Relaxed structures from a DFT study of Cl on S's site next to a vacancy of S in WS2 (P63/mmc); 2H polytype, at the measured lattice

They can include metastable forms, forms that only their symmetry keeps from distorting, and reference structures, such as a clean host or a free molecule. Many lattices were held, and may come from another functional. Learned potentials proposed many of the starting structures, and made any amorphous part.

A supercell with the defect (1 Cl, 78 S and 40 W atoms, charge -1), relaxed in r2SCAN:
119
Lattice="6.306 -10.9223 0 3.153 0 12.323 -11.0355 -8.1917 0" pbc="T T T"
S -3.154 -18.203 1.515
S -4.73 -15.472 1.517
S -1.577 -15.474 1.515
S -6.308 -12.743 1.514
S -3.154 -12.743 1.513
S 0.002 -12.743 1.514
S 3.153 -12.744 1.524
S -7.884 -10.012 1.51
S -4.732 -10.013 1.512
S -1.577 -10.013 1.512
S 1.578 -10.014 1.517
S 4.73 -10.011 1.524
S -6.308 -7.281 1.513
S -3.155 -7.282 1.514
S 0 -7.283 1.515
S 3.154 -7.281 1.517
S -4.729 -4.552 1.516
S -1.577 -4.553 1.518
S 1.575 -4.552 1.514
S -0.001 -1.823 1.52
W -4.727 -17.293 3.087
W -1.578 -17.295 3.083
W -6.306 -14.562 3.084
W -3.153 -14.563 3.083
W 0 -14.564 3.082
W -7.885 -11.831 3.081
W -4.731 -11.832 3.08
W -1.577 -11.833 3.08
W 1.577 -11.833 3.086
W 4.732 -11.833 3.09
W -9.458 -9.101 3.079
W -6.309 -9.102 3.08
W -3.155 -9.103 3.08
W 0 -9.103 3.081
W 3.153 -9.102 3.086
W -4.731 -6.373 3.082
W -1.576 -6.373 3.083
W 1.577 -6.371 3.082
W -3.153 -3.643 3.086
W 0.001 -3.643 3.084
S -1.577 -15.474 4.65
S -6.308 -12.74 4.649
S -3.154 -12.741 4.648
S -0.002 -12.744 4.649
S -7.886 -10.011 4.648
S -4.733 -10.011 4.647
S -1.578 -10.013 4.646
S -6.308 -7.284 4.649
S -3.154 -7.284 4.649
S 0 -7.283 4.649
S 1.577 -4.552 4.649
S -3.152 -18.208 4.653
S -4.728 -15.472 4.652
S 3.155 -12.744 4.654
S 1.576 -10.012 4.652
S 4.732 -10.011 4.656
S 3.153 -7.281 4.651
S -4.731 -4.554 4.65
S -1.575 -4.553 4.652
S 0.007 -1.821 4.653
S -1.571 -11.828 7.646
S -3.183 -9.095 7.647
S -1.644 -17.342 7.694
S -3.154 -14.562 7.662
S 0.002 -14.571 7.653
S 3.176 -14.557 7.657
S 4.884 -11.855 7.712
S -4.752 -11.815 7.651
S 1.617 -11.832 7.651
S 6.387 -9.155 7.702
S -6.456 -9.111 7.704
S 0.009 -9.103 7.655
S 3.2 -9.12 7.676
S -4.761 -6.381 7.667
S -1.57 -6.366 7.658
S 1.588 -6.38 7.671
S 4.732 -6.376 7.662
S 0.066 -3.611 7.661
S 3.089 -3.605 7.659
W -1.577 -15.464 9.235
W 1.585 -15.472 9.22
W -3.157 -12.728 9.213
W 0.017 -12.736 9.209
W 3.193 -12.743 9.225
W -4.764 -10.001 9.218
W -1.585 -10.007 9.209
W 1.595 -10.017 9.221
W -3.162 -7.279 9.216
W 0.004 -7.288 9.226
W 3.164 -7.292 9.234
W 6.315 -7.275 9.239
W -1.557 -4.546 9.226
W 4.714 -4.541 9.222
W 4.791 -10.006 9.255
W 7.899 -10.008 9.346
W -6.354 -7.261 9.25
W 1.579 -4.572 9.257
W 0.173 -1.885 9.273
W 2.977 -1.868 9.261
S -1.563 -17.241 10.842
S 3.164 -14.559 10.782
S -3.149 -14.532 10.791
S 0.013 -14.545 10.783
S 4.789 -11.862 10.789
S -4.737 -11.816 10.774
S -1.57 -11.825 10.772
S 1.601 -11.837 10.78
S -6.363 -9.122 10.779
S -3.172 -9.102 10.776
S -0.001 -9.114 10.781
S 3.173 -9.118 10.797
S 6.309 -9.059 10.841
S -4.734 -6.369 10.79
S -1.581 -6.375 10.784
S 1.581 -6.403 10.81
S 4.735 -6.357 10.793
S -0.001 -3.657 10.829
S 3.16 -3.644 10.821
Cl 7.883 -11.795 10.994
